Relaxed point defects in AsZnLiS4 (I-4)

Each is one defect in a periodic cell, named by the atoms that it adds and removes. Nearby atoms may have rearranged, and its site needn't be the most stable one. Unless it was free, the lattice is the bulk crystal's, which may come from another functional.

Ge in place of one As atom (As7GeLi8S32Zn8, charge +1), relaxed in r2SCAN+rVV10:
56
Lattice="-11.5099 0 0 0 -11.5099 0 -5.7549 -5.7549 9.2082" pbc="T T T"
As -5.755 -11.503 0.003
As -5.761 -5.756 0.011
S -1.323 -7.146 1.034
S -10.187 -4.379 1.05
S -7.036 -1.421 1.036
S -4.483 -10.1 1.07
S -7.067 -7.12 1.09
S -4.462 -4.402 1.109
S -12.255 -12.302 1.473
S -10.766 -10.749 1.495
Li -8.521 -11.609 2.32
Li -2.965 -11.42 2.32
Zn -5.779 -8.614 2.311
Li -2.894 -5.793 2.303
Li -8.588 -5.717 2.313
Zn -5.737 -2.878 2.305
Zn -11.695 -8.579 2.414
Zn -11.327 -2.917 2.395
S -9.961 -7.438 3.349
S -13.045 -4.07 3.349
S -4.257 -13.047 3.499
S -7.248 -9.966 3.507
S -9.902 -13.093 3.578
S -13.129 -9.91 3.58
S -4.294 -7.323 3.563
S -7.21 -4.167 3.57
As -2.848 -14.324 4.552
As -8.663 -8.699 4.563
As -8.576 -14.397 4.668
As -2.947 -8.61 4.676
S -13.028 -7.258 5.629
S -7.405 -7.283 5.631
S -9.979 -4.248 5.623
S -4.102 -4.242 5.61
S -13.06 -13 5.677
S -9.974 -10.029 5.668
S -4.201 -10.036 5.735
S -7.333 -12.996 5.759
Li -5.677 -14.349 6.778
Li -5.809 -8.678 6.799
Zn -8.706 -5.753 6.794
Zn -14.283 -5.737 6.784
Li -11.51 -14.391 6.936
Zn -14.368 -11.523 6.92
Zn -8.658 -11.476 6.932
Li -11.484 -8.622 6.946
S -7.183 -15.876 7.916
S -15.826 -7.117 7.905
S -12.918 -15.97 8.149
S -15.884 -12.822 8.134
S -10.142 -12.793 8.124
S -12.874 -10.219 8.116
S -10.089 -7.024 8.149
S -7.14 -10.181 8.152
Ge -5.747 -5.741 8.667
As -5.757 -11.509 9.192

Ge in place of one As atom (As15GeLi16S64Zn16, charge -1), relaxed in r2SCAN+rVV10:
112
Lattice="0 -11.5099 -9.2082 -11.5099 0 -9.2082 11.5099 0 -9.2082" pbc="T T T"
S -1.51 -9.909 -24.144
S -4.162 -9.997 -21.932
S 1.595 -9.994 -21.932
S -1.587 -7.265 -21.936
Zn 2.885 -11.504 -20.73
Li 0.006 -8.627 -20.727
S -7.112 -10.244 -19.548
S -1.368 -10.217 -19.518
S 4.372 -10.207 -19.503
S -4.39 -7.038 -19.522
S 1.375 -7.046 -19.512
S -1.354 -4.463 -19.53
As -5.752 -11.508 -18.425
As 0 -11.508 -18.424
As 5.75 -11.507 -18.429
As -0.002 -5.758 -18.422
S 7.046 -10.155 -17.323
S -10.181 -10.122 -17.325
S -4.461 -10.132 -17.337
S 1.291 -10.139 -17.331
S -7.055 -7.125 -17.345
S -1.3 -7.136 -17.345
S 4.467 -7.121 -17.33
S -4.458 -4.378 -17.348
S 1.264 -4.394 -17.305
S -1.337 -1.388 -17.34
Zn -11.446 -8.66 -16.153
Zn -0.068 -2.839 -16.161
Li -8.654 -11.471 -16.136
Li -2.879 -11.503 -16.119
Zn -5.761 -8.628 -16.128
Zn -0.002 -8.624 -16.12
Zn 5.759 -8.636 -16.125
Li -2.863 -5.742 -16.128
Li 2.875 -5.75 -16.123
Li -2.847 -0.036 -16.136
S -7.253 -9.91 -14.898
S -1.513 -9.911 -14.918
S 4.246 -9.918 -14.914
S -10.008 -7.319 -14.875
S -4.244 -7.331 -14.938
S 1.515 -7.343 -14.916
S 7.26 -7.341 -14.911
S -7.265 -4.17 -14.935
S -1.503 -4.181 -14.878
S 4.247 -4.165 -14.913
S -4.256 -1.589 -14.898
S 1.508 -1.595 -14.944
As -8.628 -8.618 -13.817
As -2.889 -8.623 -13.828
As 2.874 -8.638 -13.811
As 8.639 -8.634 -13.829
As -2.883 -2.884 -13.818
As 2.867 -2.869 -13.834
S -4.192 -10 -12.772
S -1.593 -7.248 -12.751
S -7.32 -1.503 -12.77
S 1.602 -10 -12.704
S -7.337 -7.263 -12.708
S 4.168 -7.258 -12.729
S -9.916 -4.255 -12.741
S -4.17 -4.241 -12.706
S 1.586 -4.24 -12.73
S 7.341 -4.249 -12.726
S -1.595 -1.51 -12.724
S 4.162 -1.511 -12.729
Zn -2.847 -11.432 -11.495
Li -0.036 -8.655 -11.515
Li -5.747 -8.64 -11.512
Li 5.753 -8.632 -11.519
Zn -2.873 -5.758 -11.517
Zn 2.868 -5.756 -11.521
Zn 8.641 -5.751 -11.52
Zn -8.632 -5.747 -11.514
Li -5.76 -2.862 -11.514
Li -0.003 -2.876 -11.519
Li 5.756 -2.871 -11.52
Li -11.474 -2.848 -11.505
Zn -8.661 -0.067 -11.49
Zn -2.884 -0.003 -11.518
S -1.389 -10.168 -10.317
S -4.38 -7.048 -10.298
S 1.351 -7.042 -10.322
S -7.126 -4.453 -10.297
S -1.374 -4.458 -10.305
S 4.385 -4.463 -10.316
S -10.122 -1.329 -10.315
S -4.373 -1.298 -10.292
S 1.37 -1.287 -10.309
S 7.112 -1.256 -10.346
Ge -0.003 -11.505 -9.221
As -5.754 -5.752 -9.216
As 5.752 -5.75 -9.218
As -0.001 -5.749 -9.213
S -1.267 -7.11 -8.093
S -4.464 -4.387 -8.12
S 1.3 -4.372 -8.139
S -7.042 -1.355 -8.11
S -1.289 -1.368 -8.122
S 4.463 -1.373 -8.127
Li -2.874 -5.755 -6.906
Li 2.865 -5.76 -6.915
Zn -5.754 -2.872 -6.912
Zn 0.005 -2.882 -6.912
Zn 5.763 -2.874 -6.916
Li 2.883 -0.002 -6.91
S -1.512 -4.158 -5.705
S -4.242 -1.586 -5.705
S 1.515 -1.593 -5.709
As -2.875 -2.869 -4.599
As 2.888 -2.882 -4.615
S -1.602 -1.506 -3.495

Ge in place of one As atom (As15GeLi16S64Zn16, atomic moments summing to 0.6 μB), loosely relaxed in r2SCAN+rVV10:
112
Lattice="0 -11.5099 -9.2082 -11.5099 0 -9.2082 11.5099 0 -9.2082" pbc="T T T"
Ge -0.007 -11.505 -27.604
S -1.51 -9.909 -24.129
S -4.165 -10 -21.938
S 1.588 -9.993 -21.936
S -1.585 -7.26 -21.931
Zn 2.876 -11.503 -20.729
Li 0.004 -8.629 -20.721
Li 5.761 -8.63 -20.708
S -7.126 -10.224 -19.518
S -1.37 -10.219 -19.515
S 4.381 -10.216 -19.508
S -4.388 -7.043 -19.519
S 1.371 -7.038 -19.511
S -1.372 -4.46 -19.515
As -5.755 -11.507 -18.418
As 0 -11.507 -18.42
As 5.754 -11.506 -18.42
As -0.001 -5.751 -18.42
As 5.755 -5.752 -18.405
S -7.056 -7.124 -17.351
S -4.464 -4.375 -17.35
S -10.196 -10.141 -17.273
S -4.469 -10.133 -17.328
S 1.288 -10.139 -17.324
S 7.049 -10.14 -17.326
S -1.292 -7.12 -17.329
S 4.461 -7.123 -17.319
S 1.271 -4.372 -17.318
S -1.33 -1.364 -17.284
Li -8.615 -11.485 -16.094
Li -2.88 -11.503 -16.115
Zn -11.465 -8.63 -16.117
Zn -5.764 -8.618 -16.125
Zn -0.005 -8.631 -16.115
Zn 5.757 -8.629 -16.115
Li -2.878 -5.739 -16.129
Li 2.869 -5.75 -16.114
Zn -0.057 -2.865 -16.121
Zn 5.751 -2.873 -16.113
Li -2.894 -0.017 -16.092
S -7.247 -9.906 -14.885
S -1.518 -9.913 -14.905
S 4.249 -9.924 -14.909
S -10.001 -7.314 -14.87
S -4.255 -7.318 -14.93
S 1.503 -7.348 -14.899
S 7.26 -7.336 -14.901
S -7.261 -4.182 -14.925
S -1.515 -4.187 -14.872
S 4.246 -4.169 -14.902
S -4.267 -1.596 -14.882
S 1.505 -1.592 -14.924
As -8.623 -8.614 -13.803
As -2.897 -8.613 -13.83
As 2.882 -8.637 -13.811
As 8.638 -8.63 -13.82
As -8.619 -2.885 -13.826
As -2.89 -2.889 -13.802
As 2.867 -2.874 -13.824
S -4.197 -9.991 -12.761
S -1.602 -7.237 -12.75
S -7.318 -1.506 -12.761
S 1.598 -9.999 -12.71
S -7.326 -7.254 -12.704
S 4.172 -7.257 -12.73
S -9.913 -4.259 -12.747
S -4.189 -4.246 -12.704
S 1.578 -4.245 -12.73
S 7.334 -4.246 -12.731
S -1.59 -1.509 -12.728
S 4.161 -1.501 -12.737
Zn -2.895 -11.461 -11.511
Li -0.016 -8.605 -11.546
Li 5.754 -8.633 -11.517
Zn -2.891 -5.754 -11.509
Zn 2.873 -5.751 -11.52
Zn 8.628 -5.752 -11.519
Zn -8.625 -5.745 -11.51
Li -11.498 -2.896 -11.533
Li -5.767 -2.873 -11.501
Li -0.006 -2.876 -11.514
Li 5.75 -2.87 -11.521
Zn -8.621 -0.035 -11.509
Zn -2.878 0.001 -11.518
S -1.345 -10.209 -10.383
S -10.168 -1.289 -10.379
S -4.383 -7.047 -10.281
S 1.365 -7.046 -10.309
S -7.13 -4.457 -10.279
S -1.376 -4.466 -10.302
S 4.379 -4.458 -10.314
S -4.386 -1.288 -10.302
S 1.367 -1.286 -10.309
S 7.12 -1.277 -10.316
As -0.003 -5.756 -9.213
As 5.751 -5.75 -9.224
S -1.281 -7.131 -8.113
S -4.462 -4.38 -8.109
S 1.286 -4.385 -8.12
S -7.052 -1.362 -8.116
S -1.292 -1.364 -8.118
S 4.466 -1.368 -8.122
Li -2.871 -5.755 -6.902
Li 2.874 -5.762 -6.915
Zn 0 -2.871 -6.908
Zn 5.757 -2.881 -6.912
Li 2.878 -0.002 -6.906
S -1.505 -4.158 -5.689
S -4.252 -1.579 -5.697
S 1.51 -1.588 -5.696
As -2.882 -2.868 -4.601
S -1.602 -1.502 -3.499
